Relaxed point defects in MoWTe4 (P-6m2)

Each is one defect in a periodic cell, named by the atoms that it adds and removes. Nearby atoms may have rearranged, and its site needn't be the most stable one. Unless it was free, the lattice is the bulk crystal's, which may come from another functional.

Te in place of one Mo atom (Mo8Te37W9, charge +1, atomic moments summing to 0.9 μB), loosely relaxed in r2SCAN+rVV10:
54
Lattice="10.6213 0 0 5.3106 9.1983 0 0 0 14.1953" pbc="T T T"
Te 10.666 1.391 0.03
Mo 6.905 2.014 0.001
Mo 8.834 5.201 0.005
Mo 14.111 8.144 0.01
Mo 7.109 8.194 0.003
Te 3.477 4.077 1.749
Te 7.073 4.099 1.778
Te 10.595 4.19 1.753
Te 5.31 7.15 1.801
Te 8.874 7.192 1.808
Te 5.332 0.997 1.918
Te 8.607 0.968 1.938
Te 12.388 7.18 1.86
Te 2.048 0.95 1.957
Te 3.543 2.037 5.315
Te 7.084 2.036 5.314
Te 10.622 2.039 5.305
Te 5.307 5.099 5.301
Te 8.853 5.1 5.294
Te 12.386 5.099 5.299
Te 7.08 8.163 5.311
Te 10.622 8.162 5.313
Te 14.166 8.164 5.306
W 1.773 1.016 7.1
W 5.317 1.017 7.098
W 8.86 1.013 7.098
W 3.539 4.091 7.099
W 7.086 4.092 7.096
W 10.623 4.091 7.1
W 5.314 7.144 7.098
W 8.853 7.139 7.099
W 12.402 7.143 7.098
Te 3.541 2.039 8.885
Te 7.085 2.038 8.884
Te 10.621 2.039 8.892
Te 5.308 5.1 8.895
Te 8.849 5.101 8.898
Te 12.388 5.104 8.899
Te 7.079 8.164 8.888
Te 10.622 8.163 8.884
Te 14.166 8.165 8.891
Te 2.029 0.962 12.254
Te 5.325 1.001 12.28
Te 8.616 0.986 12.298
Te 12.399 7.215 12.323
Te 3.488 4.08 12.421
Te 7.077 4.096 12.418
Te 10.608 4.224 12.385
Te 5.308 7.156 12.404
Te 8.873 7.187 12.387
Mo 3.707 1.968 14.193
Mo 5.285 5.099 14.193
Mo 12.367 5.268 14.167
Mo 10.67 8.23 14.192

Te in place of one Mo atom (Mo8Te37W9, charge -1, atomic moments summing to 0.8 μB), loosely relaxed in r2SCAN+rVV10:
54
Lattice="10.6213 0 0 5.3106 9.1983 0 0 0 14.1953" pbc="T T T"
Te 10.658 1.427 0.003
Mo 3.666 1.988 0
Mo 6.94 2.024 -0.001
Mo 5.282 5.119 -0.001
Mo 8.855 5.175 -0.001
Mo 14.086 8.141 0.004
Mo 7.127 8.21 0.001
Mo 10.661 8.195 0
Te 3.503 4.084 1.764
Te 7.078 4.102 1.767
Te 10.611 4.166 1.78
Te 5.311 7.172 1.782
Te 8.868 7.165 1.791
Te 5.327 0.996 1.875
Te 8.624 0.955 1.95
Te 12.384 7.165 1.856
Te 2.019 0.953 1.968
Te 3.544 2.046 5.313
Te 7.081 2.047 5.311
Te 10.621 2.044 5.303
Te 5.308 5.109 5.294
Te 8.852 5.107 5.293
Te 12.385 5.106 5.296
Te 7.08 8.167 5.308
Te 10.62 8.171 5.306
Te 14.163 8.171 5.305
W 1.773 1.023 7.098
W 5.317 1.021 7.099
W 8.858 1.023 7.098
W 3.543 4.1 7.097
W 7.082 4.102 7.097
W 10.622 4.094 7.1
W 5.313 7.146 7.098
W 8.856 7.146 7.099
W 12.395 7.149 7.096
Te 3.542 2.046 8.885
Te 7.082 2.047 8.887
Te 10.621 2.043 8.894
Te 5.309 5.108 8.901
Te 8.85 5.105 8.903
Te 12.389 5.107 8.899
Te 7.08 8.168 8.888
Te 10.622 8.169 8.891
Te 14.162 8.17 8.889
Te 2.016 0.954 12.228
Te 5.324 0.997 12.321
Te 8.625 0.954 12.251
Te 12.386 7.171 12.34
Te 3.505 4.084 12.429
Te 7.078 4.103 12.425
Te 10.611 4.17 12.41
Te 5.309 7.175 12.417
Te 8.867 7.168 12.404
Mo 12.378 5.229 14.192

W in place of one Te atom (Mo9Te35W10, charge -2), relaxed in r2SCAN+rVV10:
54
Lattice="10.6213 0 0 5.3106 9.1983 0 0 0 14.1953" pbc="T T T"
Mo 3.508 2.007 0.017
Mo 7.042 2.039 0.018
Mo 10.623 2.048 0.004
Mo 8.835 5.049 0.01
Mo 5.294 5.103 0.019
Mo 12.347 5.104 0.017
Mo 14.134 8.136 0.019
Mo 7.02 8.187 0.008
Mo 10.63 8.173 0.014
Te 1.73 1.022 1.836
Te 5.292 1.008 1.82
Te 8.841 1.015 1.805
Te 3.513 4.071 1.806
Te 7.053 4.073 1.82
Te 10.605 4.054 1.836
Te 5.287 7.14 1.82
Te 8.829 7.141 1.771
Te 12.37 7.139 1.83
Te 3.45 2.013 5.198
Te 7.14 2.083 5.248
Te 5.296 5.097 5.241
Te 8.81 5.135 5.247
Te 12.318 5.053 5.181
Te 7.081 8.114 5.22
Te 10.596 8.161 5.285
Te 14.237 8.212 5.272
W 11.25 2.41 5.89
W 9.032 1.153 6.936
W 5.295 1.027 7.041
W 3.513 4.096 7
W 12.384 7.119 7.038
W 7.075 4.151 7.062
W 5.402 7.105 7.066
W 8.801 7.14 7.116
W 1.835 0.74 7.166
W 10.465 4.302 7.178
Te 14.19 8.243 8.741
Te 3.551 2.038 8.848
Te 7.143 2.024 8.767
Te 10.715 2.101 8.82
Te 10.648 8.187 8.83
Te 5.257 5.067 8.851
Te 12.413 5.139 8.878
Te 8.722 5.153 9.016
Te 7.064 8.042 9.035
Te 1.748 1.019 12.394
Te 5.295 1.011 12.402
Te 8.832 1.009 12.419
Te 3.517 4.073 12.433
Te 7.051 4.071 12.409
Te 10.608 4.076 12.39
Te 5.279 7.135 12.408
Te 8.836 7.142 12.448
Te 12.377 7.145 12.401

W in place of one Te atom (Mo9Te35W10, charge -1, atomic moments summing to 0.7 μB), relaxed in r2SCAN+rVV10:
54
Lattice="10.6213 0 0 5.3106 9.1983 0 0 0 14.1953" pbc="T T T"
Mo 3.513 2.009 0.015
Mo 7.049 2.031 0.015
Mo 5.289 5.095 0.019
Mo 8.827 5.076 0.006
Mo 12.35 5.102 0.016
Mo 7.042 8.167 0.005
Mo 10.615 8.169 0.011
Mo 14.136 8.151 0.015
Te 1.732 1.01 1.815
Te 5.292 1.008 1.817
Te 8.841 1.015 1.802
Te 3.509 4.069 1.804
Te 7.059 4.074 1.81
Te 10.594 4.06 1.815
Te 5.289 7.141 1.81
Te 8.832 7.142 1.786
Te 12.37 7.144 1.819
Te 3.448 2.005 5.237
Te 7.141 2.086 5.25
Te 5.292 5.094 5.241
Te 8.809 5.132 5.244
Te 12.322 5.07 5.209
Te 7.083 8.108 5.219
Te 10.597 8.161 5.297
Te 14.245 8.219 5.267
W 11.217 2.391 5.888
W 9.02 1.145 6.946
W 5.303 1.038 7.044
W 3.514 4.098 7.012
W 12.405 7.132 7.04
W 7.076 4.153 7.063
W 5.399 7.107 7.064
W 8.795 7.128 7.117
W 1.837 0.731 7.165
W 10.469 4.318 7.177
Te 3.547 2.037 8.849
Te 7.145 2.031 8.774
Te 10.717 2.106 8.814
Te 10.646 8.185 8.826
Te 14.2 8.245 8.753
Te 5.258 5.072 8.854
Te 12.415 5.144 8.88
Te 8.728 5.15 9.017
Te 7.063 8.037 9.035
Te 1.753 1.01 12.398
Te 5.295 1.012 12.404
Te 8.83 1.009 12.41
Te 3.514 4.072 12.427
Te 7.051 4.073 12.41
Te 10.604 4.079 12.399
Te 5.281 7.135 12.41
Te 8.84 7.144 12.423
Te 12.376 7.145 12.405
Mo 10.607 2.033 14.193

W in place of one Te atom (Mo9Te35W10, charge +1, atomic moments summing to 0.8 μB), relaxed in r2SCAN+rVV10:
54
Lattice="10.6213 0 0 5.3106 9.1983 0 0 0 14.1953" pbc="T T T"
Mo 3.537 2.044 0.035
Mo 7.084 2.046 0.034
Mo 10.623 2.047 -0.001
Mo 5.309 5.109 0.033
Mo 8.851 5.108 0.032
Mo 12.389 5.112 0.034
Mo 7.076 8.183 0.033
Mo 10.623 8.178 0.033
Mo 14.163 8.182 0.036
Te 1.75 1.041 1.822
Te 5.316 1.03 1.824
Te 8.881 1.043 1.823
Te 3.54 4.091 1.822
Te 7.086 4.092 1.823
Te 10.625 4.069 1.82
Te 5.315 7.161 1.823
Te 8.853 7.159 1.822
Te 12.397 7.16 1.826
Te 5.299 5.094 5.143
Te 3.51 2.038 5.248
Te 8.858 5.067 5.244
Te 12.381 5.068 5.247
Te 10.622 8.166 5.177
Te 7.116 2.051 5.272
Te 7.054 8.189 5.251
Te 14.198 8.187 5.266
W 10.61 2.016 5.428
W 5.304 0.961 7.02
W 1.632 1.092 7.013
W 9.009 1.097 7.024
W 10.62 3.915 7.004
W 3.613 4.119 7.023
W 7.003 4.148 7.027
W 5.324 7.041 7.03
W 8.897 7.168 7.018
W 12.348 7.168 7.018
Te 3.549 2.051 8.803
Te 7.063 2.062 8.797
Te 8.832 5.096 8.802
Te 12.406 5.093 8.797
Te 7.07 8.141 8.804
Te 14.177 8.131 8.805
Te 5.299 5.091 8.908
Te 10.619 8.162 8.85
Te 10.625 2.034 9.028
Te 1.786 1.023 12.42
Te 5.315 1.029 12.431
Te 8.844 1.021 12.421
Te 3.54 4.092 12.432
Te 7.085 4.093 12.431
Te 10.626 4.107 12.421
Te 5.313 7.16 12.432
Te 8.854 7.161 12.433
Te 12.397 7.161 12.431

Mo in place of one Te atom (Mo10Te35W9, charge +2), relaxed in r2SCAN+rVV10:
54
Lattice="10.6213 0 0 5.3106 9.1983 0 0 0 14.1953" pbc="T T T"
Mo 3.538 2.044 0.038
Mo 7.084 2.046 0.038
Mo 10.623 2.044 0.002
Mo 5.309 5.109 0.032
Mo 8.85 5.106 0.035
Mo 12.391 5.11 0.037
Mo 7.077 8.18 0.036
Mo 10.623 8.176 0.038
Mo 14.163 8.18 0.039
Te 1.752 1.04 1.822
Te 5.315 1.03 1.829
Te 8.881 1.043 1.822
Te 3.542 4.092 1.824
Te 7.085 4.093 1.825
Te 10.626 4.067 1.821
Te 5.315 7.158 1.824
Te 8.852 7.157 1.826
Te 12.399 7.158 1.829
Te 5.301 5.101 5.16
Te 10.624 8.177 5.186
Te 3.498 2.048 5.266
Te 7.133 2.064 5.274
Te 8.857 5.064 5.253
Te 12.376 5.069 5.261
Te 7.04 8.204 5.256
Te 14.209 8.205 5.271
Mo 10.6 2.019 5.353
W 5.319 0.983 7.029
W 1.584 1.12 7.017
W 9.032 1.119 7.042
W 10.616 3.873 7.007
W 3.607 4.127 7.035
W 7.013 4.145 7.04
W 5.322 7.063 7.042
W 8.89 7.177 7.021
W 12.363 7.181 7.027
Te 3.531 2.052 8.794
Te 7.081 2.067 8.805
Te 8.84 5.102 8.799
Te 12.392 5.093 8.792
Te 7.069 8.158 8.804
Te 10.62 8.174 8.847
Te 14.181 8.155 8.81
Te 5.301 5.1 8.915
Te 10.623 2.044 9.071
Te 1.788 1.021 12.424
Te 5.316 1.027 12.436
Te 8.844 1.02 12.426
Te 3.54 4.09 12.433
Te 7.085 4.091 12.432
Te 10.627 4.106 12.427
Te 5.313 7.16 12.434
Te 8.855 7.159 12.437
Te 12.398 7.16 12.435

Mo in place of one Te atom (Mo10Te35W9, charge -2), relaxed in r2SCAN+rVV10:
54
Lattice="10.6213 0 0 5.3106 9.1983 0 0 0 14.1953" pbc="T T T"
Mo 3.506 2.008 0.015
Mo 7.04 2.037 0.014
Mo 5.29 5.101 0.019
Mo 8.83 5.051 0.009
Mo 12.347 5.102 0.014
Mo 14.13 8.137 0.015
Mo 7.018 8.183 0.006
Mo 10.625 8.169 0.008
Te 1.727 1.02 1.828
Te 5.29 1.005 1.816
Te 8.839 1.014 1.798
Te 3.509 4.07 1.806
Te 7.05 4.071 1.818
Te 10.602 4.053 1.83
Te 5.282 7.14 1.818
Te 8.826 7.14 1.771
Te 12.366 7.139 1.825
Te 3.475 2.011 5.193
Te 8.809 5.134 5.235
Te 12.325 5.069 5.186
Te 7.082 8.118 5.222
Te 7.149 2.078 5.259
Te 5.306 5.104 5.261
Te 10.597 8.161 5.297
Te 14.232 8.22 5.273
Mo 11.295 2.434 5.878
W 9.017 1.13 6.968
W 3.507 4.082 6.994
W 12.39 7.128 7.048
W 5.298 1.028 7.05
W 7.099 4.144 7.068
W 5.39 7.134 7.071
W 8.799 7.13 7.12
W 1.848 0.745 7.162
W 10.449 4.302 7.169
Te 7.144 2.022 8.784
Te 10.719 2.101 8.805
Te 5.257 5.071 8.833
Te 10.644 8.184 8.838
Te 14.183 8.24 8.77
Te 3.554 2.039 8.855
Te 12.405 5.131 8.871
Te 8.73 5.152 9.025
Te 7.065 8.049 9.035
Te 1.748 1.016 12.391
Te 5.292 1.01 12.398
Te 8.828 1.008 12.412
Te 3.516 4.073 12.429
Te 7.047 4.071 12.406
Te 10.604 4.075 12.388
Te 5.274 7.133 12.405
Te 8.831 7.14 12.443
Te 12.375 7.143 12.397
Mo 10.619 2.044 14.193

Mo in place of one Te atom (Mo10Te35W9, charge +1, atomic moments summing to 0.8 μB), loosely relaxed in r2SCAN+rVV10:
54
Lattice="10.6213 0 0 5.3106 9.1983 0 0 0 14.1953" pbc="T T T"
Mo 3.539 2.043 0.033
Mo 7.084 2.045 0.032
Mo 5.31 5.108 0.03
Mo 8.85 5.108 0.031
Mo 12.39 5.111 0.033
Mo 7.078 8.179 0.03
Mo 10.623 8.175 0.031
Mo 14.162 8.179 0.033
Te 1.753 1.038 1.817
Te 5.317 1.029 1.824
Te 8.881 1.04 1.818
Te 3.541 4.09 1.822
Te 7.086 4.09 1.823
Te 10.625 4.068 1.816
Te 5.314 7.159 1.821
Te 8.853 7.158 1.823
Te 12.398 7.159 1.826
Te 5.301 5.099 5.15
Te 10.626 8.179 5.194
Te 3.489 2.048 5.274
Mo 10.608 2.025 5.319
Te 7.144 2.069 5.292
Te 8.862 5.053 5.259
Te 12.37 5.062 5.27
Te 7.033 8.212 5.269
Te 14.222 8.213 5.29
W 5.316 0.985 7.037
W 1.579 1.117 7.04
W 10.607 3.878 7.03
W 3.615 4.131 7.034
W 6.997 4.153 7.04
W 5.321 7.039 7.039
W 8.892 7.175 7.022
W 12.363 7.179 7.034
W 9.05 1.132 7.057
Te 3.533 2.052 8.793
Te 7.071 2.065 8.802
Te 8.842 5.104 8.805
Te 12.392 5.095 8.789
Te 7.072 8.161 8.805
Te 10.617 8.171 8.847
Te 14.177 8.152 8.804
Te 5.303 5.1 8.927
Te 10.62 2.044 9.077
Te 1.788 1.02 12.419
Te 5.316 1.027 12.429
Te 8.844 1.02 12.42
Te 3.54 4.091 12.429
Te 7.085 4.092 12.428
Te 10.627 4.107 12.422
Te 5.313 7.159 12.429
Te 8.855 7.159 12.43
Te 12.397 7.159 12.428
Mo 10.624 2.044 14.191

Mo in place of one Te atom (Mo10Te35W9, charge -1, atomic moments summing to 0.8 μB), relaxed in r2SCAN+rVV10:
54
Lattice="10.6213 0 0 5.3106 9.1983 0 0 0 14.1953" pbc="T T T"
Mo 3.512 2.012 0.012
Mo 7.05 2.028 0.01
Mo 5.283 5.092 0.017
Mo 8.823 5.08 0.005
Mo 12.353 5.098 0.013
Mo 7.042 8.163 0.003
Mo 10.609 8.166 0.007
Mo 14.133 8.153 0.011
Te 1.73 1.01 1.806
Te 5.291 1.006 1.811
Te 8.838 1.013 1.798
Te 3.507 4.068 1.805
Te 7.057 4.072 1.807
Te 10.592 4.058 1.808
Te 5.285 7.14 1.807
Te 8.83 7.142 1.787
Te 12.367 7.142 1.812
Te 3.471 2.002 5.229
Te 8.809 5.133 5.229
Te 12.324 5.078 5.219
Te 7.083 8.115 5.22
Te 7.155 2.082 5.261
Te 5.304 5.103 5.263
Te 10.597 8.161 5.314
Te 14.239 8.226 5.266
Mo 11.249 2.409 5.869
W 9.004 1.12 6.977
W 3.51 4.081 7.007
W 5.305 1.047 7.052
W 7.105 4.149 7.07
W 5.386 7.139 7.07
W 8.787 7.117 7.121
W 12.413 7.134 7.05
W 1.854 0.74 7.162
W 10.448 4.316 7.17
Te 7.146 2.031 8.79
Te 10.72 2.103 8.795
Te 5.262 5.076 8.835
Te 10.641 8.183 8.828
Te 14.189 8.242 8.783
Te 3.552 2.039 8.862
Te 12.407 5.131 8.875
Te 8.737 5.152 9.03
Te 7.065 8.049 9.034
Te 1.752 1.008 12.396
Te 5.292 1.01 12.401
Te 8.826 1.007 12.401
Te 3.514 4.072 12.421
Te 7.048 4.073 12.408
Te 10.601 4.078 12.397
Te 5.279 7.133 12.408
Te 8.836 7.143 12.419
Te 12.373 7.142 12.401
Mo 10.6 2.029 14.187
